Relaxed surfaces of Ag5Hf2F13 (P-1)

Miller indices refer to the conventional cell with roughly a = 6.7 Å, b = 6.7 Å, c = 6.7 Å, alpha = 115.8°, beta = 96.1°, gamma = 104.8°. A slab's termination, or an adsorbate's site, needn't be the most stable one. Unless it was free, the lattice is the bulk crystal's, which may come from another functional.

A (011) slab (15 Ag, 39 F and 6 Hf atoms), relaxed in r2SCAN+rVV10 with the first 26 atoms held:
60
Lattice="6.6621 0 0 -1.0069 11.3049 0 0 0 26.1704" pbc="T T F"
F 1.797 4.182 10.716
F 2.64 1.802 10.847
Ag 0.281 6.092 11.222
Ag 5.473 10.32 11.601
F 0.717 8.493 11.873
F 1.921 10.73 11.919
F 4.12 3.305 11.976
F 4.964 0.926 12.107
Ag -0.211 3.067 12.718
F 2.943 7.54 12.728
F 1.101 0.957 12.828
Hf 3.12 1.449 12.841
Ag 2.523 5.326 13.085
F 5.854 5.326 13.085
Hf 1.926 9.202 13.329
F 3.944 9.695 13.343
F 2.102 3.111 13.442
Ag 5.257 7.584 13.453
F 0.082 9.725 14.063
F 0.925 7.346 14.194
F 4.328 2.158 14.297
F 2.118 11.226 14.252
Ag 6.235 0.331 14.569
Ag 4.764 4.559 14.948
F 2.405 8.849 15.323
F 3.248 6.469 15.454
F 3.866 7.773 7.567
Ag 0.672 4.858 8.483
F 3.709 5.142 8.523
F 2.235 3.068 8.555
F 5.839 6.674 8.941
F 4.575 2.005 9.175
Hf 3.871 7.16 9.377
Ag 0.467 8.896 9.432
F 1.864 6.758 9.471
F -0.611 10.958 9.479
F 2.92 8.984 9.709
Ag 3.45 11.136 9.732
Ag 0.335 1.938 9.976
Hf 3.62 3.638 9.95
F 5.682 3.999 10.031
F 4.969 8.066 10.82
F 3.884 5.631 10.865
F 1.162 5.02 15.305
F 0.077 2.585 15.35
F 6.025 6.653 16.139
Hf 1.425 7.013 16.22
Ag 4.71 8.713 16.194
Ag 0.589 10.82 16.439
F 2.126 1.667 16.461
Ag 4.579 1.755 16.739
F 3.182 3.893 16.699
F 4.649 10.998 16.692
Hf 1.174 3.492 16.794
F 0.47 8.647 16.996
F 5.869 3.977 17.229
F 1.337 5.509 17.648
F 2.81 7.583 17.616
Ag 4.374 5.793 17.688
F 1.179 2.878 18.603

A (011) slab with CO added as an adsorbate (15 Ag, 1 C, 39 F, 6 Hf and 1 O atoms), relaxed in r2SCAN+rVV10 with the first 31 atoms held:
62
Lattice="6.6621 0 0 -1.0069 11.3049 0 0 0 26.1704" pbc="T T F"
F 3.866 7.773 6.317
Ag 0.672 4.858 7.233
F 2.235 3.068 7.305
F 3.709 5.142 7.273
F 5.839 6.674 7.691
F 4.575 2.005 7.925
Hf 3.871 7.16 8.127
F 1.864 6.758 8.221
Ag 0.467 8.896 8.182
F -0.611 10.958 8.229
F 2.92 8.984 8.459
Ag 3.45 11.136 8.482
Ag 0.335 1.938 8.726
Hf 3.62 3.638 8.7
F 5.682 3.999 8.781
F 1.797 4.182 9.466
F 2.64 1.802 9.597
F 3.884 5.631 9.615
F 4.969 8.066 9.57
Ag 0.281 6.092 9.972
Ag 5.473 10.32 10.351
F 0.717 8.493 10.623
F 4.12 3.305 10.726
F 1.921 10.73 10.669
F 4.964 0.926 10.857
Ag -0.211 3.067 11.468
F 2.943 7.54 11.478
F 1.101 0.957 11.578
Hf 3.12 1.449 11.591
Ag 2.523 5.326 11.835
F 5.854 5.326 11.835
Hf 1.911 9.191 12.101
F 3.923 9.685 12.114
F 2.101 3.096 12.216
Ag 5.228 7.582 12.267
F 0.058 9.723 12.783
F 0.903 7.353 12.961
F 2.111 11.255 13.025
F 4.343 2.179 13.054
Ag 6.102 0.26 13.181
Ag 4.804 4.538 13.657
F 1.195 4.93 14.049
F 3.22 6.473 14.073
F 2.355 8.891 14.094
F 0.332 2.319 14.175
F 6.011 6.45 14.931
Hf 1.424 6.954 14.956
Ag 4.639 8.552 15.033
Ag 0.54 10.837 15.102
F 2.396 1.628 15.416
F 3.298 3.974 15.414
F 4.801 10.861 15.408
Ag 4.77 1.636 15.453
Hf 1.347 3.415 15.542
F 0.358 8.557 15.636
F 5.978 3.803 15.869
F 2.732 7.618 16.312
F 1.339 5.462 16.395
Ag 4.824 5.563 16.699
F 1.283 2.952 17.396
C 3.815 6.16 18.325
O 3.163 6.491 19.181

A (011) slab (15 Ag, 39 F and 6 Hf atoms), relaxed in r2SCAN+rVV10 with the first 31 atoms held:
60
Lattice="6.6621 0 0 -1.0069 11.3049 0 0 0 26.1704" pbc="T T F"
F 3.866 7.773 6.317
Ag 0.672 4.858 7.233
F 2.235 3.068 7.305
F 3.709 5.142 7.273
F 5.839 6.674 7.691
F 4.575 2.005 7.925
Hf 3.871 7.16 8.127
F 1.864 6.758 8.221
Ag 0.467 8.896 8.182
F -0.611 10.958 8.229
F 2.92 8.984 8.459
Ag 3.45 11.136 8.482
Ag 0.335 1.938 8.726
Hf 3.62 3.638 8.7
F 5.682 3.999 8.781
F 1.797 4.182 9.466
F 2.64 1.802 9.597
F 3.884 5.631 9.615
F 4.969 8.066 9.57
Ag 0.281 6.092 9.972
Ag 5.473 10.32 10.351
F 0.717 8.493 10.623
F 4.12 3.305 10.726
F 1.921 10.73 10.669
F 4.964 0.926 10.857
Ag -0.211 3.067 11.468
F 2.943 7.54 11.478
F 1.101 0.957 11.578
Hf 3.12 1.449 11.591
Ag 2.523 5.326 11.835
F 5.854 5.326 11.835
Hf 1.922 9.191 12.101
F 3.935 9.686 12.116
F 2.091 3.091 12.224
Ag 5.237 7.569 12.254
F 0.072 9.714 12.817
F 0.941 7.371 12.951
F 2.114 11.244 13.023
F 4.323 2.173 13.056
Ag 6.125 0.299 13.185
Ag 4.871 4.515 13.701
F 3.226 6.418 13.998
F 1.126 4.97 14.055
F 2.41 8.866 14.101
F 0.127 2.457 14.162
F 6.054 6.656 14.857
Hf 1.476 6.971 14.944
Ag 4.765 8.683 14.947
Ag 0.513 10.78 15.138
F 2.191 1.62 15.318
F 3.21 3.882 15.375
F 4.716 10.952 15.392
Ag 4.607 1.694 15.481
Hf 1.222 3.444 15.553
F 0.571 8.566 15.813
F 5.907 3.913 15.99
F 2.963 7.473 16.269
F 1.371 5.489 16.379
Ag 4.453 5.706 16.408
F 1.257 2.932 17.391

A (011) slab (15 Ag, 39 F and 6 Hf atoms), relaxed in HSE06+D4 with the first 31 atoms held:
60
Lattice="6.6621 0 0 -1.0069 11.3049 0 0 0 26.1704" pbc="T T F"
F 3.866 7.773 6.317
Ag 0.672 4.858 7.233
F 2.235 3.068 7.305
F 3.709 5.142 7.273
F 5.839 6.674 7.691
F 4.575 2.005 7.925
Hf 3.871 7.16 8.127
F 1.864 6.758 8.221
Ag 0.467 8.896 8.182
F -0.611 10.958 8.229
F 2.92 8.984 8.459
Ag 3.45 11.136 8.482
Ag 0.335 1.938 8.726
Hf 3.62 3.638 8.7
F 5.682 3.999 8.781
F 1.797 4.182 9.466
F 2.64 1.802 9.597
F 3.884 5.631 9.615
F 4.969 8.066 9.57
Ag 0.281 6.092 9.972
Ag 5.473 10.32 10.351
F 0.717 8.493 10.623
F 4.12 3.305 10.726
F 1.921 10.73 10.669
F 4.964 0.926 10.857
Ag -0.211 3.067 11.468
F 2.943 7.54 11.478
F 1.101 0.957 11.578
Hf 3.12 1.449 11.591
Ag 2.523 5.326 11.835
F 5.854 5.326 11.835
Hf 1.921 9.184 12.117
F 3.92 9.695 12.136
F 2.096 3.081 12.238
Ag 5.238 7.565 12.299
F 0.092 9.699 12.871
F 0.964 7.352 13.014
F 2.094 11.251 13.026
F 4.341 2.158 13.067
Ag 6.156 0.318 13.244
Ag 5.003 4.53 13.827
F 3.238 6.371 14.034
F 2.437 8.853 14.12
F 1.13 4.946 14.224
F 0.206 2.445 14.412
F -0.564 6.697 14.985
Hf 1.53 6.968 15.01
Ag 4.803 8.748 15.173
Ag 0.674 10.782 15.307
F 3.265 3.94 15.519
F 4.855 11.012 15.486
F 2.269 1.645 15.601
Ag 4.673 1.72 15.636
Hf 1.298 3.475 15.777
F 0.695 8.562 15.95
F 5.987 3.907 16.239
F 3.066 7.455 16.308
F 1.417 5.549 16.516
Ag 4.56 5.703 16.683
F 1.4 3.044 17.638

A (011) slab with CO added as an adsorbate (15 Ag, 1 C, 39 F, 6 Hf and 1 O atoms), relaxed in HSE06+D4 with the first 31 atoms held:
62
Lattice="6.6621 0 0 -1.0069 11.3049 0 0 0 26.1704" pbc="T T F"
F 3.866 7.773 6.317
Ag 0.672 4.858 7.233
F 2.235 3.068 7.305
F 3.709 5.142 7.273
F 5.839 6.674 7.691
F 4.575 2.005 7.925
Hf 3.871 7.16 8.127
F 1.864 6.758 8.221
Ag 0.467 8.896 8.182
F -0.611 10.958 8.229
F 2.92 8.984 8.459
Ag 3.45 11.136 8.482
Ag 0.335 1.938 8.726
Hf 3.62 3.638 8.7
F 5.682 3.999 8.781
F 1.797 4.182 9.466
F 2.64 1.802 9.597
F 3.884 5.631 9.615
F 4.969 8.066 9.57
Ag 0.281 6.092 9.972
Ag 5.473 10.32 10.351
F 0.717 8.493 10.623
F 4.12 3.305 10.726
F 1.921 10.73 10.669
F 4.964 0.926 10.857
Ag -0.211 3.067 11.468
F 2.943 7.54 11.478
F 1.101 0.957 11.578
Hf 3.12 1.449 11.591
Ag 2.523 5.326 11.835
F 5.854 5.326 11.835
Hf 1.916 9.186 12.118
F 3.912 9.699 12.124
F 2.1 3.085 12.228
Ag 5.239 7.586 12.279
F 0.078 9.705 12.828
F 0.925 7.33 13.048
F 2.092 11.261 13.027
F 4.36 2.161 13.064
Ag 6.142 0.298 13.243
Ag 5.02 4.552 13.818
F 3.262 6.445 14.09
F 2.406 8.881 14.105
F 1.252 4.891 14.245
F 0.45 2.32 14.483
Hf 1.518 6.955 15.034
F -0.548 6.452 15.141
Ag 4.733 8.61 15.241
Ag 0.72 10.839 15.272
F 3.446 3.995 15.542
F 4.957 10.918 15.477
Ag 4.879 1.671 15.641
F 2.524 1.642 15.706
Hf 1.504 3.447 15.8
F 0.498 8.563 15.772
F 6.161 3.771 16.263
F 2.876 7.632 16.353
F 1.503 5.519 16.545
Ag 4.965 5.508 17.019
F 1.626 3.095 17.683
C 3.846 6.258 18.549
O 3.172 6.663 19.346
